Relaxed surfaces of MoZr4Ge3 (P-31m)

Miller indices refer to the conventional cell with roughly a = 8.0 Å, c = 5.5 Å. A slab's termination, or an adsorbate's site, needn't be the most stable one. Unless it was free, the lattice is the bulk crystal's, which may come from another functional.

A (0001) slab (12 Ge, 4 Mo and 16 Zr atoms), relaxed in r2SCAN:
32
Lattice="7.9498 0 0 -3.9749 6.8847 0 0 0 25.9656" pbc="T T F"
Zr 3.975 2.295 7.682
Ge -1.572 2.745 8.874
Ge 2.384 4.151 8.874
Ge -0.812 6.873 8.874
Zr 0.996 1.747 9.021
Zr -2.96 5.149 9.021
Zr 1.964 6.873 9.021
Mo 0 4.59 10.146
Mo 3.975 2.295 10.278
Zr 2.014 0.004 11.601
Zr 6.939 1.742 11.601
Ge 1.558 2.71 11.552
Ge -2.407 4.18 11.552
Zr 2.971 5.138 11.601
Ge 0.849 6.879 11.552
Zr 0 4.59 12.936
Zr 3.975 2.295 13.029
Ge 3.126 0.006 14.414
Zr 1.004 1.746 14.365
Ge 6.382 2.705 14.414
Ge 2.417 4.175 14.414
Zr -2.964 5.142 14.365
Zr 1.961 6.881 14.365
Mo 0 4.59 15.687
Mo 3.975 2.295 15.82
Zr 2.011 0.011 16.945
Zr 6.935 1.736 16.945
Zr 2.979 5.138 16.945
Ge 4.787 0.011 17.091
Ge 1.591 2.733 17.091
Ge 5.546 4.14 17.091
Zr 0 4.59 18.284

A (0001) slab (12 Ge, 4 Mo and 16 Zr atoms), relaxed in r2SCAN with the first 16 atoms held:
32
Lattice="7.9498 0 0 -3.9749 6.8847 0 0 0 24.5845" pbc="T T F"
Zr 2.024 0 10.221
Ge 4.842 0 10.151
Zr -1.012 1.753 10.221
Ge 1.554 2.692 10.151
Ge -2.421 4.193 10.151
Zr 2.963 5.132 10.221
Zr 3.975 2.295 11.602
Zr 0 4.59 11.602
Zr 5.926 0 12.983
Zr 1.012 1.753 12.983
Zr -2.963 5.132 12.983
Ge 3.108 0 13.053
Ge -1.554 2.692 13.053
Ge 2.421 4.193 13.053
Mo 3.975 2.295 14.343
Mo 0 4.59 14.343
Ge 3.05 0 7.556
Zr 5.783 0 7.604
Zr 1.083 1.876 7.604
Ge -1.525 2.642 7.556
Ge 2.45 4.243 7.556
Zr -2.892 5.008 7.604
Mo 3.975 2.295 8.787
Mo 0 4.59 8.787
Zr 1.932 0 15.578
Zr -0.966 1.674 15.578
Zr 3.009 5.211 15.578
Ge 4.766 0 15.719
Ge 1.592 2.757 15.719
Ge -2.383 4.128 15.719
Zr 3.975 2.295 16.957
Zr 0 4.59 16.957

A (10-10) slab (12 Ge, 4 Mo and 16 Zr atoms), relaxed in r2SCAN with the first 12 atoms held:
32
Lattice="5.4828 0 0 0 7.9498 0 0 0 27.0165" pbc="T T F"
Ge 1.291 2.421 11.693
Ge 4.192 5.529 11.693
Mo 0 0 12.09
Zr 2.741 0 12.09
Zr 4.123 2.963 12.632
Zr 1.36 4.987 12.632
Ge 4.192 0.867 14.385
Zr 1.36 1.951 14.385
Zr 4.123 5.999 14.385
Ge 1.291 7.083 14.385
Zr 4.123 2.963 16.138
Zr 1.36 4.987 16.138
Ge 1.281 3.133 7.517
Ge 4.202 4.817 7.517
Zr 4.1 2.064 7.578
Zr 1.382 5.886 7.578
Zr 1.377 1.003 9.217
Zr 4.105 6.946 9.217
Mo 0 3.975 9.844
Zr 2.741 3.975 9.82
Ge 4.215 1.555 10.196
Ge 1.268 6.395 10.196
Mo 0 0 16.687
Zr 2.741 0 16.709
Ge 1.33 2.416 16.997
Ge 4.153 5.533 16.997
Mo 0 3.975 18.65
Zr 2.741 3.975 18.925
Ge 4.13 1.58 18.975
Ge 1.352 6.37 18.975
Zr 1.309 1.115 19.355
Zr 4.173 6.835 19.355

A (2-1-12) slab (30 Ge, 10 Mo and 40 Zr atoms), relaxed in r2SCAN:
80
Lattice="9.6571 0 0 0 13.7694 0 0 0 25.4313" pbc="T T F"
Ge 6.415 0 7.652
Zr 1.667 1.882 7.889
Ge 5.728 4.2 7.858
Ge 5.728 9.569 7.858
Zr 1.667 11.888 7.889
Zr 7.877 2.303 8.094
Zr 7.877 11.467 8.094
Ge 0.34 4.163 8.378
Mo 3.09 4.424 8.362
Zr 0.669 6.885 8.43
Zr 5.57 6.885 8.389
Mo 3.09 9.346 8.362
Ge 0.34 9.606 8.378
Ge 9.514 0 8.773
Zr 4.718 1.783 8.801
Zr 4.718 11.987 8.801
Ge 3.112 6.885 9.599
Zr 7.881 5.143 9.832
Zr 7.881 8.626 9.832
Ge 2.613 2.692 10.281
Ge 2.613 11.077 10.281
Zr 7.152 0 10.442
Mo 9.474 2.275 10.38
Mo 9.474 11.495 10.38
Zr 2.26 0 10.467
Zr 4.654 4.621 10.496
Zr 4.654 9.148 10.496
Ge 6.783 2.704 10.73
Ge 6.783 11.066 10.73
Zr 1.422 5.123 10.957
Zr 1.422 8.647 10.957
Ge 6.255 6.885 11.201
Ge 9.528 0 11.972
Zr 4.645 1.742 12.196
Zr 4.645 12.027 12.196
Ge 8.93 4.181 12.359
Ge 8.93 9.589 12.359
Zr 1.397 2.298 12.716
Mo 6.226 4.571 12.716
Zr 3.807 6.885 12.695
Zr 8.644 6.885 12.737
Mo 6.226 9.198 12.716
Zr 1.397 11.471 12.716
Ge 3.521 4.181 13.073
Ge 3.521 9.589 13.073
Zr 7.806 1.742 13.235
Zr 7.806 12.027 13.235
Ge 2.924 0 13.46
Ge 6.196 6.885 14.23
Zr 1.372 5.123 14.475
Zr 1.372 8.647 14.475
Ge 5.668 2.704 14.701
Ge 5.668 11.066 14.701
Zr 7.798 4.621 14.936
Zr 7.798 9.148 14.936
Zr 0.534 0 14.965
Zr 5.299 0 14.989
Mo 2.977 2.275 15.051
Mo 2.977 11.495 15.051
Ge 0.181 2.692 15.15
Ge 0.181 11.077 15.15
Zr 4.57 5.143 15.6
Zr 4.57 8.626 15.6
Ge 9.34 6.885 15.833
Zr 7.733 1.783 16.63
Zr 7.733 11.987 16.63
Ge 2.938 0 16.658
Zr 2.125 6.885 17.001
Zr 6.881 6.885 17.043
Ge 2.455 4.163 17.053
Mo 9.361 4.424 17.069
Mo 9.361 9.346 17.069
Ge 2.455 9.606 17.053
Zr 4.575 2.303 17.337
Zr 4.575 11.467 17.337
Zr 1.127 1.882 17.542
Zr 1.127 11.888 17.542
Ge 6.724 4.2 17.573
Ge 6.724 9.569 17.573
Ge 6.036 0 17.779

A (11-22) slab (30 Ge, 10 Mo and 40 Zr atoms), relaxed in r2SCAN:
80
Lattice="9.6571 0 0 0 13.7694 0 0 0 25.1672" pbc="T T F"
Ge 8.191 0 7.591
Zr 3.111 1.744 7.737
Zr 3.111 12.026 7.737
Ge 7.442 4.148 7.854
Ge 7.442 9.622 7.854
Ge 1.831 4.155 8.133
Zr 4.706 4.569 8.058
Zr 4.706 9.201 8.058
Ge 1.831 9.615 8.133
Mo 9.408 2.345 8.198
Zr 7.12 6.885 8.236
Mo 9.408 11.425 8.198
Ge 1.115 0 8.325
Zr 2.26 6.885 8.308
Zr 6.318 1.731 8.656
Zr 6.318 12.038 8.656
Zr 9.431 5.135 9.674
Ge 4.754 6.885 9.689
Zr 9.431 8.634 9.674
Ge 4.234 2.702 10.161
Ge 4.234 11.067 10.161
Zr 3.809 0 10.339
Zr 1.389 2.243 10.302
Mo 6.183 4.612 10.328
Mo 6.183 9.157 10.328
Zr 1.389 11.527 10.302
Zr 8.655 0 10.361
Ge 8.226 2.721 10.52
Ge 8.226 11.048 10.52
Zr 3.024 5.114 10.892
Ge 7.696 6.885 10.933
Zr 3.024 8.655 10.892
Ge 1.532 0 11.999
Zr 6.157 1.75 12.033
Zr 6.157 12.02 12.033
Ge 0.925 4.179 12.369
Ge 0.925 9.59 12.369
Mo 2.954 2.317 12.584
Zr 7.782 4.597 12.584
Zr 0.564 6.885 12.614
Zr 5.343 6.885 12.554
Zr 7.782 9.172 12.584
Mo 2.954 11.453 12.584
Ge 4.982 4.179 12.799
Ge 4.982 9.59 12.799
Zr 9.407 1.75 13.134
Zr 9.407 12.02 13.134
Ge 4.375 0 13.168
Ge 7.869 6.885 14.234
Zr 2.883 5.114 14.275
Zr 2.883 8.655 14.275
Ge 7.338 2.721 14.648
Ge 7.338 11.048 14.648
Zr 2.098 0 14.828
Zr 6.909 0 14.806
Mo 9.382 4.612 14.84
Mo 9.382 9.157 14.84
Zr 4.519 2.243 14.865
Zr 4.519 11.527 14.865
Ge 1.673 2.702 15.007
Ge 1.673 11.067 15.007
Zr 6.134 5.135 15.494
Ge 1.153 6.885 15.478
Zr 6.134 8.634 15.494
Zr 9.247 1.731 16.511
Zr 9.247 12.038 16.511
Ge 4.792 0 16.842
Zr 3.648 6.885 16.859
Zr 8.444 6.885 16.931
Mo 6.156 2.345 16.969
Ge 4.076 4.155 17.034
Ge 4.076 9.615 17.034
Mo 6.156 11.425 16.969
Zr 1.201 4.569 17.109
Zr 1.201 9.201 17.109
Ge 8.122 4.148 17.313
Ge 8.122 9.622 17.313
Zr 2.796 1.744 17.43
Zr 2.796 12.026 17.43
Ge 7.373 0 17.576
